Relaxed surfaces of SrLaScO4 (Cmc21)

Miller indices refer to the conventional cell with roughly a = 5.7 Å, b = 12.5 Å, c = 5.9 Å. A slab's termination, or an adsorbate's site, needn't be the most stable one. Unless it was free, the lattice is the bulk crystal's, which may come from another functional.

A (001) slab (4 La, 16 O, 4 Sc and 4 Sr atoms), relaxed in r2SCAN with the first 12 atoms held:
28
Lattice="5.6864 0 0 -2.8432 6.2167 0 0 0 27.3221" pbc="T T F"
O 2.843 5.182 11.88
La 0 4.868 12.143
Sc 2.843 3.155 12.215
Sr 0 1.308 12.309
O 2.843 0.902 12.699
O -1.4 3.362 13.661
O 1.4 3.362 13.661
O 0 1.035 14.8
La 2.843 1.348 15.063
Sc 0 3.062 15.135
Sr 2.843 4.909 15.23
O 0 5.315 15.619
O 2.037 3.119 8.272
O -0.359 1.185 8.865
La 3.071 1.386 9.285
Sc 0.287 3.079 9.271
Sr 2.983 5.049 9.403
O -0.026 5.192 9.683
O 4.239 2.965 10.656
O 1.366 2.738 10.864
O 4.119 2.866 16.392
O 1.389 2.924 16.638
O 2.619 5.073 17.92
La 0.215 4.974 17.971
Sr 0.185 1.266 18.071
Sc 3.119 3.042 18.074
O 2.68 1.036 18.276
O -0.814 3.243 19.026

A (100) slab (8 La, 32 O, 8 Sc and 8 Sr atoms), relaxed in r2SCAN with the first 24 atoms held:
56
Lattice="5.841 0 0 0 12.4334 0 0 0 26.9695" pbc="T T F"
O 3.307 0.902 12.063
La 5.671 1.348 12.063
Sc 2.823 3.155 12.063
Sr 5.838 4.909 12.063
O 2.488 5.182 12.063
O 5.408 7.251 12.063
Sr 2.917 7.525 12.063
Sc 5.743 9.279 12.063
La 2.751 11.085 12.063
O 0.386 11.532 12.063
O 1.349 2.854 13.463
O 4.269 3.362 13.506
O 1.349 9.071 13.506
O 4.269 9.579 13.463
O 5.408 1.035 14.906
Sr 2.917 1.308 14.906
Sc 5.743 3.062 14.906
La 2.751 4.868 14.906
O 0.386 5.315 14.906
O 3.307 7.119 14.906
La 5.671 7.565 14.906
Sc 2.823 9.371 14.906
Sr 5.838 11.126 14.906
O 2.488 11.399 14.906
O 3.815 3.338 8.178
O 0.895 9.096 8.178
Sc 5.532 3.141 9.199
Sc 2.612 9.292 9.199
Sr 2.975 1.252 9.349
O 0.363 5.196 9.272
O 3.284 7.237 9.272
Sr 0.054 11.181 9.349
La 2.732 4.911 9.38
La 5.653 7.523 9.38
O 5.472 1.104 9.523
O 2.552 11.329 9.523
O 1.506 2.927 10.465
O 4.427 9.507 10.465
O 4.412 3.371 10.787
O 1.491 9.063 10.787
O 1.491 2.846 16.183
O 4.412 9.587 16.183
O 4.427 3.29 16.505
O 1.506 9.144 16.505
O 2.552 5.112 17.447
O 5.472 7.321 17.447
La 5.653 1.306 17.589
Sr 0.054 4.965 17.62
Sr 2.975 7.469 17.62
La 2.732 11.127 17.589
O 3.284 1.02 17.698
O 0.363 11.413 17.698
Sc 2.612 3.076 17.771
Sc 5.532 9.358 17.771
O 0.895 2.879 18.792
O 3.815 9.554 18.792

A (001) slab (4 La, 16 O, 4 Sc and 4 Sr atoms), relaxed in r2SCAN with the first 14 atoms held:
28
Lattice="5.6864 0 0 -2.8432 6.2167 0 0 0 26.1831" pbc="T T F"
O 0 1.035 10.741
La 2.843 1.348 11.004
Sc 0 3.062 11.076
Sr 2.843 4.909 11.17
O 0 5.315 11.56
O 1.443 2.854 12.522
O 4.243 2.854 12.522
O 2.843 5.182 13.661
La 0 4.868 13.924
Sc 2.843 3.155 13.996
Sr 0 1.308 14.091
O 2.843 0.902 14.48
O -1.4 3.362 15.443
O 1.4 3.362 15.443
O 2.843 5.14 7.956
Sc 2.843 3.202 8.102
Sr 0 1.251 8.282
La 0 4.948 8.311
O 2.843 0.997 8.61
O -1.403 3.347 9.566
O 1.403 3.347 9.566
O 0 1.161 16.672
La 2.843 1.26 16.831
Sc 0 3.195 16.929
Sr 2.843 4.973 16.936
O 0 5.237 17.047
O 2.097 3.036 18.24
O 3.59 3.036 18.24

A (131) slab (8 La, 32 O, 8 Sc and 8 Sr atoms), relaxed in r2SCAN with the first 22 atoms held:
56
Lattice="8.1519 0 0 -2.2019 8.7178 0 0 0 26.9497" pbc="T T F"
O 5.94 4.957 11.836
La 1.752 7.839 11.777
Sr 5.948 7.787 11.888
Sc 3.897 5.088 11.999
Sc -0.179 5.154 12.064
La 1.862 2.473 12.215
O 1.864 5.319 12.192
Sr 6.057 2.362 12.269
O 7.842 0.95 13.317
O 3.926 3.507 13.311
O -0.419 6.763 13.319
O 4.353 0.454 13.631
O -0.15 3.87 13.667
O 4.243 6.458 13.819
O 1.973 2.101 14.741
La 5.938 4.983 14.683
Sr 1.981 4.93 14.794
Sc -0.07 2.231 14.905
Sc 4.006 2.297 14.97
O 6.049 2.463 15.097
La 3.845 8.334 15.12
Sr -0.112 8.224 15.175
O 6.203 3.317 8.251
O 3.897 6 8.259
O 1.847 1.394 8.36
Sr 4.141 1.999 8.86
La -0.308 1.912 9.022
Sc 3.81 7.783 9.149
O 1.777 8.024 9.104
O 5.867 8.054 9.087
Sc -0.238 8.297 9.23
La 5.768 5.248 9.282
Sr 1.905 5.189 9.396
O 5.971 0.962 10.224
O -0.216 6.339 10.216
O 3.617 3.751 10.444
O 0.21 3.341 10.781
O 3.799 6.819 10.877
O 2.091 0.452 11.084
O 1.961 7.048 15.924
O 0.028 0.65 16.189
O 3.786 3.945 16.179
O 6.133 6.421 16.498
O 0.295 3.645 16.584
O 3.965 1.085 16.772
La 1.897 2.167 17.511
Sr 6.22 2.212 17.756
Sc 1.9 7.817 17.75
O 3.959 8.102 17.821
O -0.151 8.015 17.923
Sc 5.983 8.349 17.862
Sr 4.147 5.489 17.967
La -0.295 5.435 18.06
O 1.866 6.002 18.642
O 0.231 1.396 18.75
O 6.071 4.341 18.781

A (111) slab (6 La, 24 O, 6 Sc and 6 Sr atoms), relaxed in r2SCAN with the first 16 atoms held:
42
Lattice="6.836 0 0 -2.3651 7.8012 0 0 0 27.0975" pbc="T T F"
O 1.996 5.021 11.534
O 3.64 1.26 11.692
La 4.427 3.656 12.108
Sr 3.282 7.443 12.231
O 0.941 0.609 12.675
O -0.362 3.86 13.177
O 0.831 6.708 13.44
Sc 2.785 0.917 13.529
O 2.475 2.948 13.598
Sc 1.686 4.843 13.558
O 3.53 5.653 13.967
O 4.833 1.176 14.551
La 0.044 2.213 14.883
Sr -1.176 5.977 14.981
O 1.996 0.647 15.406
O 1.275 4.688 15.564
O 3.784 5.664 7.871
Sr 5.446 4.063 8.489
La 4.4 7.638 8.665
O 0.623 4.811 9.28
O 1.977 0.489 9.493
O 5.882 1.878 9.481
Sc 2.56 5.137 9.481
Sc 3.869 1.271 9.743
O 3.377 3.242 9.73
O 2.356 7.202 9.789
O 4.781 5.646 10.633
Sr 1.142 2.554 10.981
La 0.077 6.454 11.073
Sr 3.281 3.115 16.025
La 2.137 7.031 16.179
O 5.435 3.951 16.637
Sc 1.801 0.558 17.341
O 0.962 2.396 17.284
O -0.04 6.377 17.429
O 4.221 7.588 17.356
O 3.723 1.082 17.569
Sc 0.718 4.415 17.609
O 2.669 4.983 17.819
Sr 5.714 1.931 18.462
La 4.747 5.468 18.483
O -0.493 4.103 19.268

A (101) slab (12 La, 48 O, 12 Sc and 12 Sr atoms), relaxed in r2SCAN with the first 28 atoms held:
84
Lattice="8.1519 0 0 0 12.4334 0 0 0 26.3975" pbc="T T F"
O 5.858 7.251 11.894
O 1.782 11.399 11.894
La 6.047 1.348 12.078
O 8.111 2.854 12.134
O 4.036 3.362 12.134
La 1.971 4.868 12.078
O 8.142 9.071 12.103
Sc 6.099 9.279 12.128
Sc 2.023 9.371 12.128
O 4.066 9.579 12.103
Sr 2.09 1.308 12.194
Sr 6.166 4.909 12.194
O 2.369 7.119 12.466
O 6.445 11.532 12.466
O 3.875 1.035 13.932
O 7.951 5.182 13.932
O 6.158 2.854 14.14
O 2.082 3.362 14.14
La 4.064 7.565 14.115
La 8.14 11.085 14.115
Sc 4.115 3.062 14.165
Sc 0.039 3.155 14.165
Sr 0.107 7.525 14.231
O 6.128 9.071 14.171
O 2.052 9.579 14.171
Sr 4.183 11.126 14.231
O 0.386 0.902 14.503
O 4.462 5.315 14.503
O 3.909 2.723 7.961
O 7.985 3.494 7.961
Sc 1.994 9.138 8.099
O 4.031 9.237 8.095
O 8.107 9.414 8.095
Sc 6.07 9.513 8.099
La 1.911 1.345 8.248
La 5.987 4.871 8.248
Sr 6.003 1.291 8.266
Sr 1.927 4.926 8.266
O 1.731 7.195 8.339
O 5.807 11.456 8.339
O 6.25 6.995 8.508
O 2.174 11.655 8.508
O 8.087 1.094 9.64
O 4.011 5.123 9.64
La 8.053 7.616 9.975
La 3.977 11.034 9.975
O 2.009 2.967 10.075
Sc 4.033 3.099 10.079
Sc 8.109 3.118 10.079
O 6.085 3.25 10.075
Sr 4.138 7.534 10.062
O 2.021 9.22 10.078
O 6.097 9.431 10.078
Sr 0.062 11.117 10.062
O 4.331 0.976 10.37
O 0.255 5.24 10.37
O 4.13 2.966 16.203
O 0.054 3.251 16.203
O 1.771 7.274 16.164
O 4.124 9.019 16.172
Sc 6.178 9.296 16.249
Sc 2.102 9.354 16.249
O 0.048 9.631 16.172
O 5.847 11.376 16.164
La 2.054 1.345 16.32
Sr 6.271 1.359 16.313
Sr 2.195 4.857 16.313
La 6.13 4.871 16.32
O 6.5 7.22 16.492
O 2.424 11.43 16.492
O 0.184 0.983 17.816
O 4.26 5.234 17.816
La 0.178 7.455 17.969
La 4.253 11.195 17.969
O 4.211 0.922 18.055
O 0.135 5.295 18.055
Sr 4.195 7.557 18.144
Sr 0.119 11.093 18.144
Sc 0.099 3.12 18.184
O 2.141 3.06 18.17
Sc 4.175 3.097 18.184
O 6.217 3.157 18.17
O 2.036 9.17 18.355
O 6.112 9.48 18.355
